Relaxed structures from a DFT study of these cases:
- an O vacancy with added H near the interface of amorphous HfO2 on amorphous InGaZn4O7
- an O vacancy near the interface of amorphous HfO2 on amorphous InGaZn4O7

They can include metastable forms and reference structures, such as a clean host or a free molecule. Learned potentials proposed many of the starting structures, and made any amorphous part.

A periodic cell (Ga11HHf40In11O156Zn44, charge +3), relaxed in r2SCAN:
263
Lattice="11 0 0 0 11 0 0 0 26.5684" pbc="T T T"
O 4.412 8.584 0.12
O 2.97 6.432 0.635
O 10.967 7.115 0.572
In 1.446 2.543 0.854
O 6.761 8.954 0.939
O 9.693 9.485 0.906
Zn 0.103 10.803 1.04
Zn 7.3 7.082 1.096
O 1.873 9.976 1.247
O 6.127 5.534 1.317
Zn 2.846 8.35 1.389
Zn 5.831 1.772 1.496
O 1.282 4.491 1.509
In 7.962 10.492 1.635
O 5.141 10.946 1.559
O 10.794 1.563 2.034
Zn 4.365 5.942 2.002
Zn 3.276 0.035 2.134
Zn 10.119 7.908 2.183
O 7.717 1.411 2.365
O 2.557 1.831 2.49
Zn 5.501 9.091 2.498
O 5.264 3.256 2.577
O 8.824 4.074 2.623
Zn 6.849 4.296 2.658
Ga 9.232 2.317 2.803
O 8.374 7.231 2.764
O 4.169 7.777 2.86
Zn 1.387 5.135 3.281
O 6.967 9.92 3.619
Zn 0.913 1.778 3.699
O 3.358 5.401 3.659
O 0.034 6.478 3.679
In 3.644 3.175 3.788
O 10.158 9.156 3.927
In 8.965 5.652 4.037
O 3.853 10.581 4.035
Zn 5.676 0.147 4.418
O 2.085 8.355 4.547
Zn 8.142 8.652 4.455
O 9.861 1.834 4.565
O 1.633 3.438 4.552
O 7.019 4.798 4.589
Ga 3.514 7.074 4.569
Ga 0.308 7.945 4.774
Zn 10.023 10.89 4.83
O 4.975 2.008 5.037
O 1.123 0.28 5.105
Ga 2.6 10.031 5.193
Zn 6.317 3.291 5.457
O 8.095 7.122 5.62
O 9.938 4.879 5.783
O 4.891 7.39 5.752
Zn 6.347 6.11 5.92
Zn 0.944 4.678 5.99
Zn 9.444 3.017 6.135
O 8.822 10.232 6.222
O 2.248 6.091 6.323
O 5.88 10.769 6.464
Ga 1.034 1.471 6.565
O 10.977 7.932 6.581
Zn 4.561 1.27 6.758
O 7.669 2.316 6.774
O 5.285 4.544 6.853
Zn 5.139 8.936 6.885
O 3.053 9.469 6.937
Ga 7.605 0.382 6.96
O 0.33 3.075 7.129
In 9.347 6.471 7.148
O 2.704 1.171 7.287
Zn 3.619 5.313 7.437
Zn 10.244 9.53 7.545
O 10.801 0.519 7.621
Zn 1.824 7.667 7.608
O 7.644 5.415 8.049
In 6.501 3.609 8.371
Ga 2.404 10.603 8.413
O 5.087 2.036 8.498
O 10.774 5.782 8.573
O 6.035 8.337 8.59
O 7.595 0.129 8.798
O 9.218 8.115 8.822
O 1.072 9.309 8.805
Zn 0.583 4.094 8.896
O 2.553 4.213 8.92
O 3.289 7.047 8.959
Zn 3.203 2.392 9.169
Ga 10.98 1.326 9.254
Zn 5.684 0.473 9.445
O 3.97 10.473 9.46
In 6.683 6.415 9.566
O 1.766 1.025 9.708
Zn 4.366 8.524 9.685
Ga 10.082 6.778 9.93
In 7.611 9.262 9.873
O 5.297 4.869 9.981
O 10.468 2.949 10.159
O 10.059 0.251 10.446
O 7.279 2.977 10.356
In 3.247 5.557 10.442
Zn 8.07 1.182 10.563
In 0.127 9.409 10.707
O 8.691 5.925 10.831
O 0.464 7.298 11.036
O 3.87 2.221 11.112
O 6.609 7.778 11.112
O 6.602 10.906 11.139
Zn 8.732 4.016 11.178
Zn 5.529 3.371 11.337
O 9.108 8.896 11.425
In 3.447 0.11 11.494
O 4.232 9.048 11.654
Zn 10.591 1.703 11.814
O 1.955 4.765 12.009
O 1.662 10.049 11.995
Zn 2.407 2.886 12.194
O 3.976 6.51 12.228
Zn 2.568 8.256 12.253
Zn 8.387 7.251 12.372
O 8.824 1.332 12.481
Zn 0.591 6.058 12.622
Ga 5.32 7.783 12.569
Zn 8.835 10.344 12.634
O 1.007 1.77 13.005
Zn 6.277 0.124 13.067
O 5.24 3.986 13.181
O 8.506 4.066 13.231
O 4.358 0.516 13.384
O 6.751 7.003 13.521
Zn 3.552 5.089 13.573
O 1.618 7.421 13.635
H 10.315 4.011 13.705
Zn 6.738 5.008 13.748
O 9.853 6.586 13.679
Zn 1.085 10.821 13.811
O 10.31 9.937 13.905
Ga 8.405 2.355 14.041
O 7.441 9.873 14.032
O 6.666 1.835 14.074
O 2.981 3.02 14.18
Zn 10.856 8.139 14.374
O 10.873 4.193 14.49
O 4.701 8.324 14.498
Hf 4.861 2.324 14.727
Zn 4.197 10.259 14.927
Hf 1.192 2.637 15.006
O 2.291 9.742 14.96
O 9.576 1.515 15.23
Hf 9.295 5.409 15.36
O 3.134 5.719 15.389
Hf 2.654 7.686 15.413
Hf 6.563 7.761 15.55
Hf 8.913 10.25 15.479
O 7.314 5.785 15.573
O 1.162 0.847 15.654
O 8.365 3.687 16.012
O 8.556 8.247 15.954
O 4.803 0.776 16.104
O 5.079 3.792 16.057
O 0.765 7.631 16.102
O 7.709 0.423 16.578
O 10.503 9.826 16.633
O 1.871 3.376 16.733
O 5.435 6.635 16.92
O 5.959 9.164 16.923
Hf 1.519 10.305 16.981
O 9.855 5.979 17.119
O 3.066 8.817 17.119
Hf 8.901 2.075 17.2
Hf 3.41 4.702 17.175
Hf 6.664 4.628 17.357
Hf 10.383 7.924 17.599
Hf 5.957 0.122 17.691
O 2.1 0.771 18.147
O 10.305 3.484 18.058
O 7.331 2.848 18.223
Hf 4.583 7.96 18.193
O 10.279 0.951 18.265
O 3.066 6.331 18.319
O 4.957 4.329 18.494
Hf 0.974 2.329 18.558
O 7.721 5.738 18.645
O 0.704 9.226 18.657
O 8.914 8.658 18.887
O 7.538 0.292 19.05
O 4.812 9.929 18.951
O 2.37 3.878 19.147
O 5.194 1.544 19.218
Hf 9.59 5.098 19.202
O 0.249 6.691 19.186
Hf 9.381 10.629 19.622
O 5.722 7.462 19.83
Hf 4.254 3.282 20.1
Hf 1.839 5.684 20.14
Hf 7.25 2.018 20.337
Hf 7.742 7.772 20.33
O 8.689 3.632 20.357
O 0.668 2.044 20.521
Hf 1.223 8.902 20.533
Hf 4.444 0.033 20.567
O 2.778 7.563 20.685
O 2.487 10.418 20.666
O 9.028 1.159 20.848
O 10.969 4.68 20.768
O 8.988 6.403 20.919
O 5.956 3.467 21.099
O 10.917 10.397 21.053
O 3.417 1.742 21.188
O 3.565 4.954 21.218
O 8.413 9.537 21.267
O 6.222 0.568 21.463
Hf 10.036 2.775 21.615
Hf 4.755 7.401 21.696
Hf 1.648 0.843 21.917
O 4.777 9.473 21.869
O 0.007 7.955 22.047
O 6.769 8.019 22.18
O 1.435 5.896 22.328
Hf 10.212 5.928 22.514
O 5.795 5.901 22.622
O 7.901 2.572 22.656
Hf 6.625 10.072 22.764
O 1.724 3.119 22.895
Hf 9.985 9.882 22.904
O 10.856 1.165 22.964
Hf 6.57 4.083 22.999
O 1.562 9.698 23.024
O 10.334 3.971 23.244
Hf 2.922 4.578 23.154
O 3.634 7.344 23.379
O 8.303 5.496 23.451
Hf 1.59 7.667 23.484
O 4.641 3.47 23.63
O 8.343 10.901 23.556
O 2.412 0.934 23.841
O 8.912 8.261 23.775
Hf 7.15 7.095 24.108
O 5.768 0.583 24.229
Hf 0.533 2.452 24.536
O 10.983 6.718 24.493
O 6.11 8.903 24.518
Hf 7.774 1.491 24.693
O 2.461 5.68 24.814
O 10.782 9.726 24.826
Hf 4.093 1.873 24.884
Zn 9.158 4.139 24.935
O 7.211 3.569 24.982
O 9.561 2.091 25.136
Hf 1.867 10.403 25.107
O 5.644 6.091 25.232
O 2.155 8.374 25.304
Hf 3.951 7.121 25.469
O 2.421 2.938 25.565
Hf 9.873 8.109 25.675
O 3.71 0.028 25.798
O 0.009 4.095 25.775
O 8.201 7.026 25.922
O 0.832 0.919 26.076
Hf 5.584 10.165 26.091
O 7.316 0.358 26.332
Zn 5.926 4.382 26.274
O 5.155 2.575 26.394
Hf 1.113 5.653 26.415

A periodic cell (Ga11HHf40In11O156Zn44, charge +3), relaxed in r2SCAN:
263
Lattice="11 0 0 0 11 0 0 0 26.5684" pbc="T T T"
O 4.441 8.599 0.084
O 2.993 6.45 0.617
O 10.992 7.118 0.559
In 1.517 2.514 0.845
O 6.815 8.97 0.877
O 9.737 9.495 0.883
Zn 0.168 10.792 1.028
Zn 7.335 7.091 1.065
O 6.174 5.533 1.304
Zn 2.863 8.362 1.323
O 1.877 9.957 1.433
Zn 5.862 1.778 1.46
O 1.342 4.476 1.471
O 5.165 10.954 1.538
In 8.007 10.519 1.57
Zn 4.401 5.936 1.942
O 10.851 1.567 2.013
Zn 3.325 0.015 2.189
Zn 10.175 7.93 2.173
O 7.76 1.428 2.319
Zn 5.574 9.132 2.429
O 2.61 1.818 2.499
O 5.314 3.25 2.578
O 8.866 4.072 2.612
Zn 6.893 4.296 2.644
O 8.421 7.237 2.732
Ga 9.282 2.315 2.765
O 4.266 7.802 2.776
Zn 1.454 5.158 3.226
O 3.413 5.443 3.649
O 7.03 9.936 3.585
Zn 0.952 1.767 3.694
O 0.078 6.448 3.693
In 3.69 3.182 3.774
O 10.22 9.121 3.944
In 8.99 5.653 4.016
O 3.914 10.516 4.076
Zn 5.73 0.117 4.434
Ga 3.675 7.155 4.437
Zn 8.171 8.624 4.386
O 9.896 1.799 4.529
O 1.674 3.465 4.475
O 7.048 4.786 4.587
O 2.153 8.293 4.591
Ga 0.362 7.901 4.8
Zn 10.042 10.859 4.821
O 4.995 1.973 5.029
O 1.173 0.255 5.11
Ga 2.632 9.993 5.211
Zn 6.357 3.249 5.41
O 8.131 7.124 5.581
O 9.914 4.858 5.772
O 4.93 7.361 5.751
Zn 0.899 4.652 5.871
Zn 6.397 6.074 5.965
Zn 9.462 2.979 6.087
O 8.873 10.241 6.257
O 5.919 10.757 6.476
Ga 1.081 1.403 6.588
O 2.12 5.971 6.55
O 0.009 7.887 6.608
Zn 4.595 1.254 6.765
O 7.699 2.307 6.78
O 5.274 4.441 6.791
Zn 5.159 8.918 6.892
Ga 7.637 0.372 6.993
O 0.364 3.025 7.017
O 3.072 9.427 6.965
In 9.338 6.468 7.137
Zn 3.601 5.111 7.308
O 2.742 1.13 7.351
Zn 10.277 9.48 7.555
O 10.866 0.457 7.657
Zn 1.901 7.641 7.669
O 7.519 5.486 7.956
In 6.499 3.619 8.356
O 5.137 2.016 8.508
Ga 2.467 10.524 8.458
Zn 0.756 4.162 8.634
O 10.519 5.573 8.644
O 6.062 8.359 8.56
O 7.634 0.148 8.839
O 9.223 8.072 8.846
O 2.642 4.17 8.916
O 1.072 9.29 8.863
O 3.285 7.153 9.101
Zn 3.256 2.343 9.193
Ga 0.091 1.136 9.32
Zn 5.696 0.471 9.503
O 4.016 10.456 9.514
H 9.76 3.169 9.599
In 6.613 6.443 9.556
O 1.851 0.953 9.798
Zn 4.459 8.537 9.832
O 10.633 2.893 9.919
In 7.6 9.253 9.863
O 5.289 4.851 9.973
Ga 9.976 6.678 9.973
O 7.338 3.027 10.351
In 3.235 5.583 10.448
O 10.085 0.234 10.555
Zn 8.051 1.209 10.617
In 0.081 9.282 10.763
O 8.485 5.973 10.859
O 3.894 2.202 11.121
O 0.339 7.176 11.083
O 6.42 7.846 11.073
O 6.63 10.916 11.18
Zn 5.47 3.394 11.35
O 9.028 8.888 11.439
In 3.336 0.113 11.535
Zn 8.261 4.205 11.556
O 4.18 9.119 11.782
Zn 10.568 1.504 12.04
O 1.949 4.759 11.979
O 1.584 9.986 12.035
Zn 2.437 2.908 12.198
O 3.935 6.543 12.249
Zn 2.543 8.233 12.329
O 8.765 1.429 12.522
Zn 8.334 7.293 12.45
Ga 5.262 7.825 12.643
Zn 8.719 10.365 12.622
Zn 0.533 5.93 12.74
O 1.101 1.715 12.991
Zn 6.18 0.13 13.092
O 5.187 4.014 13.173
O 4.274 0.541 13.423
O 8.312 4.155 13.433
O 6.705 7.038 13.546
Zn 3.49 5.117 13.577
O 9.782 6.595 13.69
O 1.559 7.377 13.673
O 10.244 9.944 13.855
Zn 1.047 10.804 13.875
Zn 6.55 5.055 13.969
O 7.378 9.877 14.02
O 6.598 1.844 14.053
Ga 8.332 2.407 14.184
O 2.965 3.089 14.175
Zn 10.801 8.143 14.367
O 10.926 4.196 14.577
O 4.645 8.326 14.552
Hf 4.812 2.337 14.747
Hf 1.163 2.706 14.991
O 2.243 9.733 14.999
Zn 4.149 10.26 14.961
O 9.519 1.457 15.262
Hf 9.366 5.238 15.266
O 3.131 5.741 15.402
Hf 2.587 7.687 15.47
Hf 8.864 10.301 15.451
O 7.326 5.809 15.631
Hf 6.552 7.768 15.588
O 1.099 0.877 15.668
O 8.287 3.595 16.008
O 5.11 3.827 16.047
O 8.491 8.316 16.009
O 4.748 0.798 16.13
O 0.697 7.634 16.111
O 7.605 0.452 16.518
O 10.443 9.825 16.585
O 1.93 3.342 16.745
O 5.886 9.182 16.923
O 5.417 6.648 16.961
Hf 1.433 10.339 16.996
O 9.78 5.952 17.071
Hf 3.42 4.708 17.164
O 2.979 8.836 17.182
Hf 8.843 2.023 17.278
Hf 6.678 4.703 17.386
Hf 10.258 7.914 17.536
Hf 5.923 0.144 17.684
O 10.284 3.464 18.063
O 2.107 0.763 18.16
O 10.321 0.928 18.236
Hf 4.54 7.99 18.202
O 7.364 2.971 18.299
O 3.026 6.337 18.293
Hf 0.994 2.341 18.511
O 4.962 4.357 18.491
O 7.717 5.853 18.716
O 0.534 9.275 18.68
O 7.63 0.436 18.946
O 8.83 8.691 18.858
O 4.836 9.938 18.978
O 2.379 3.889 19.14
O 0.214 6.679 19.132
O 5.206 1.559 19.207
Hf 9.603 5.112 19.172
Hf 9.416 10.619 19.605
O 5.68 7.451 19.818
Hf 4.259 3.301 20.086
Hf 1.838 5.705 20.092
Hf 7.723 7.718 20.267
Hf 7.282 2.059 20.353
O 8.703 3.681 20.409
O 0.7 2.061 20.492
Hf 1.215 8.921 20.502
Hf 4.455 0.053 20.572
O 2.777 7.587 20.634
O 2.493 10.428 20.629
O 10.994 4.691 20.737
O 9.066 1.181 20.826
O 9.024 6.426 20.912
O 5.954 3.492 21.095
O 10.934 10.427 21.058
O 3.43 1.76 21.18
O 3.565 4.983 21.195
O 8.417 9.546 21.242
O 6.262 0.554 21.418
Hf 10.088 2.791 21.58
Hf 4.75 7.415 21.679
Hf 1.658 0.855 21.881
O 4.783 9.487 21.869
O 0.016 7.986 22.031
O 6.778 8.009 22.134
O 1.435 5.925 22.308
Hf 10.224 5.932 22.486
O 7.865 2.555 22.649
O 5.781 5.919 22.625
Hf 6.666 10.052 22.707
O 1.717 3.15 22.884
Hf 9.979 9.893 22.875
O 10.881 1.179 22.958
Hf 6.569 4.102 22.986
O 1.61 9.713 22.991
Hf 2.923 4.604 23.124
O 10.33 3.978 23.222
O 8.302 5.502 23.426
O 3.622 7.356 23.359
Hf 1.583 7.686 23.471
O 8.35 10.907 23.539
O 4.639 3.494 23.62
O 2.462 0.959 23.787
O 8.907 8.275 23.76
Hf 7.16 7.102 24.083
O 5.764 0.607 24.212
Hf 0.531 2.477 24.524
O 10.988 6.729 24.477
O 6.123 8.915 24.478
Hf 7.781 1.513 24.646
O 2.468 5.693 24.8
O 10.807 9.714 24.778
Hf 4.11 1.885 24.858
Zn 9.155 4.164 24.917
O 7.215 3.583 24.968
Hf 1.885 10.427 25.014
O 9.565 2.103 25.122
O 5.657 6.11 25.229
O 2.17 8.407 25.293
Hf 3.962 7.136 25.436
O 2.417 2.945 25.547
Hf 9.889 8.111 25.652
O 3.705 0.035 25.783
O 10.997 4.12 25.752
O 8.228 7.011 25.894
O 0.861 0.902 26.048
Hf 5.595 10.186 26.041
O 7.312 0.388 26.301
Zn 5.939 4.393 26.255
O 5.142 2.6 26.39
Hf 1.125 5.647 26.394

A periodic cell (Ga11HHf40In11O156Zn44, charge +3), relaxed in r2SCAN:
263
Lattice="11 0 0 0 11 0 0 0 26.5684" pbc="T T T"
O 4.436 8.587 0.091
O 2.985 6.436 0.622
O 10.982 7.116 0.573
In 1.458 2.541 0.853
O 6.793 8.965 0.898
O 9.706 9.491 0.899
Zn 0.116 10.805 1.029
Zn 7.311 7.083 1.075
O 6.139 5.534 1.308
Zn 2.849 8.357 1.322
O 1.877 9.978 1.276
Zn 5.826 1.776 1.489
O 1.309 4.493 1.51
In 7.977 10.511 1.608
O 5.137 10.948 1.553
O 10.801 1.566 2.037
Zn 4.366 5.916 1.972
Zn 3.28 0.025 2.161
Zn 10.121 7.917 2.174
O 7.719 1.421 2.359
Zn 5.532 9.106 2.434
O 2.556 1.827 2.504
O 5.253 3.269 2.57
O 8.824 4.075 2.626
Zn 6.85 4.295 2.65
O 8.38 7.231 2.75
Ga 9.238 2.32 2.8
O 4.207 7.793 2.796
Zn 1.401 5.141 3.284
O 6.971 9.922 3.598
Zn 0.916 1.769 3.706
O 3.365 5.431 3.674
O 0.03 6.449 3.711
In 3.643 3.174 3.789
O 10.17 9.143 3.924
In 8.951 5.652 4.035
O 3.827 10.549 4.066
Zn 5.657 0.103 4.42
Zn 8.133 8.649 4.436
Ga 3.602 7.148 4.471
O 9.861 1.832 4.569
O 1.637 3.438 4.574
O 7.006 4.786 4.59
O 2.101 8.319 4.589
Ga 0.31 7.93 4.781
Zn 10.008 10.881 4.824
O 4.968 1.977 5.019
O 1.099 0.263 5.122
Ga 2.577 10.016 5.236
Zn 6.33 3.245 5.42
O 8.078 7.116 5.595
O 9.883 4.858 5.804
O 4.89 7.382 5.753
Zn 6.336 6.084 5.939
Zn 0.863 4.665 5.988
Zn 9.419 2.985 6.152
O 8.782 10.215 6.196
O 2.156 6.008 6.498
O 5.843 10.744 6.47
Ga 0.993 1.475 6.571
O 10.952 7.935 6.585
Zn 4.541 1.267 6.751
O 7.641 2.296 6.777
O 5.255 4.454 6.805
Zn 5.085 8.92 6.921
Ga 7.571 0.359 6.959
O 3.015 9.434 6.987
In 9.308 6.481 7.141
O 0.316 3.088 7.178
O 2.675 1.15 7.262
Zn 3.522 4.983 7.273
Zn 10.202 9.562 7.526
O 10.672 0.602 7.587
Zn 1.767 7.63 7.635
O 7.551 5.456 8.01
In 6.483 3.607 8.369
Ga 2.359 10.625 8.428
O 5.051 2.044 8.491
O 10.717 5.845 8.614
O 5.88 8.307 8.663
O 7.533 0.119 8.795
O 9.084 8.123 8.778
O 0.94 9.416 8.757
Zn 0.581 4.182 8.919
O 2.561 4.206 8.934
Ga 10.905 1.443 9.207
Zn 3.171 2.364 9.207
O 2.817 7.273 9.412
Zn 5.638 0.492 9.46
O 3.904 10.506 9.508
In 6.678 6.433 9.608
O 1.677 1.072 9.67
Zn 4.26 8.552 9.776
Ga 9.964 6.872 9.923
In 7.548 9.288 9.899
O 5.286 4.884 9.968
O 10.451 3.047 10.174
H 1.288 7.341 10.204
O 9.988 0.376 10.422
O 7.281 3.017 10.354
In 3.278 5.524 10.481
Zn 8.05 1.219 10.586
In 0.115 9.61 10.689
O 8.656 5.962 10.846
O 0.515 7.443 10.838
O 3.894 2.192 11.115
O 6.579 10.943 11.149
O 6.631 7.808 11.161
Zn 8.729 4.052 11.259
Zn 5.548 3.367 11.351
O 9.16 8.912 11.377
In 3.473 0.097 11.571
O 4.232 9.061 11.739
Zn 10.59 1.838 11.83
O 1.984 4.724 12.016
O 1.673 10.037 11.997
Zn 2.451 2.858 12.221
O 4.013 6.5 12.257
Zn 2.554 8.222 12.287
Zn 8.38 7.283 12.418
O 8.838 1.39 12.501
Ga 5.323 7.797 12.631
Zn 8.872 10.389 12.6
O 1.034 1.747 12.998
Zn 6.3 0.145 13.095
O 5.257 3.97 13.181
Zn 0.657 5.622 13.159
O 8.457 4.11 13.264
O 4.377 0.517 13.433
Zn 3.621 5.079 13.6
O 6.751 7.006 13.559
O 1.591 7.325 13.619
O 9.819 6.598 13.685
Zn 6.728 5.01 13.802
Zn 1.078 10.849 13.835
O 10.326 9.928 13.863
O 7.487 9.873 13.969
O 6.684 1.839 14.096
Ga 8.426 2.402 14.093
O 3.007 3.026 14.188
Zn 10.862 8.13 14.319
O 4.705 8.31 14.535
O 0.052 4.291 14.557
Hf 4.879 2.313 14.754
O 2.285 9.712 14.93
Hf 1.198 2.679 14.997
Zn 4.199 10.236 14.962
O 9.591 1.47 15.24
Hf 9.382 5.261 15.27
O 3.154 5.717 15.394
Hf 2.637 7.676 15.423
Hf 8.919 10.271 15.444
O 7.357 5.763 15.598
Hf 6.591 7.72 15.587
O 1.17 0.855 15.663
O 8.366 3.598 15.955
O 8.53 8.299 16.003
O 4.802 0.766 16.128
O 5.114 3.799 16.061
O 0.751 7.622 16.079
O 7.686 0.411 16.548
O 10.501 9.814 16.591
O 1.948 3.323 16.753
O 5.938 9.145 16.932
O 5.456 6.61 16.955
Hf 1.497 10.305 16.971
O 9.828 5.951 17.056
O 3.049 8.813 17.121
Hf 8.902 2.03 17.216
Hf 3.438 4.688 17.174
Hf 6.691 4.658 17.363
Hf 10.326 7.903 17.535
Hf 5.963 0.103 17.691
O 10.321 3.459 18.038
O 2.114 0.734 18.163
O 7.373 2.895 18.235
Hf 4.577 7.957 18.195
O 10.313 0.923 18.252
O 3.064 6.323 18.306
Hf 1.007 2.314 18.53
O 4.983 4.331 18.498
O 0.646 9.22 18.647
O 7.744 5.785 18.674
O 8.902 8.657 18.875
O 7.59 0.338 19.005
O 4.827 9.917 18.964
O 0.239 6.654 19.135
O 5.218 1.54 19.213
O 2.391 3.871 19.151
Hf 9.621 5.091 19.166
Hf 9.408 10.612 19.613
O 5.719 7.444 19.821
Hf 4.272 3.281 20.095
Hf 1.851 5.684 20.11
Hf 7.281 2.028 20.332
Hf 7.753 7.73 20.294
O 8.715 3.639 20.363
O 0.698 2.04 20.506
Hf 1.231 8.904 20.501
Hf 4.464 0.033 20.569
O 10.995 4.675 20.749
O 2.789 7.567 20.653
O 2.504 10.408 20.66
O 9.057 1.157 20.836
O 9.022 6.397 20.912
O 5.973 3.468 21.096
O 10.94 10.4 21.05
O 3.438 1.738 21.189
O 3.583 4.966 21.203
O 8.428 9.528 21.255
O 6.256 0.553 21.439
Hf 10.072 2.773 21.592
Hf 4.767 7.397 21.681
Hf 1.665 0.839 21.903
O 4.797 9.468 21.865
O 0.027 7.963 22.034
O 6.789 8.001 22.153
O 1.448 5.906 22.314
Hf 10.235 5.92 22.493
O 5.8 5.901 22.624
O 7.905 2.561 22.651
Hf 6.666 10.051 22.727
O 1.741 3.133 22.89
Hf 10.001 9.88 22.89
O 10.877 1.167 22.955
Hf 6.584 4.082 22.991
O 1.582 9.708 23.029
Hf 2.939 4.592 23.135
O 10.351 3.967 23.23
O 8.318 5.49 23.439
O 3.639 7.345 23.366
Hf 1.598 7.674 23.476
O 8.362 10.896 23.547
O 4.653 3.475 23.625
O 2.42 0.949 23.833
O 8.925 8.259 23.765
Hf 7.168 7.09 24.09
O 5.779 0.59 24.219
Hf 0.549 2.458 24.524
O -0.001 6.719 24.489
O 6.133 8.904 24.493
Hf 7.79 1.495 24.665
O 2.474 5.68 24.807
O 10.794 9.723 24.817
Hf 4.104 1.878 24.873
Zn 9.171 4.141 24.92
O 7.222 3.568 24.973
O 9.575 2.094 25.123
Hf 1.877 10.41 25.087
O 5.662 6.094 25.227
O 2.167 8.38 25.302
Hf 3.967 7.119 25.446
O 2.429 2.938 25.57
Hf 9.886 8.105 25.663
O 3.72 0.027 25.782
O 0.018 4.098 25.773
O 8.219 7.016 25.909
O 0.843 0.918 26.072
Hf 5.601 10.174 26.052
O 7.319 0.376 26.32
Zn 5.94 4.382 26.259
O 5.155 2.583 26.392
Hf 1.124 5.651 26.406
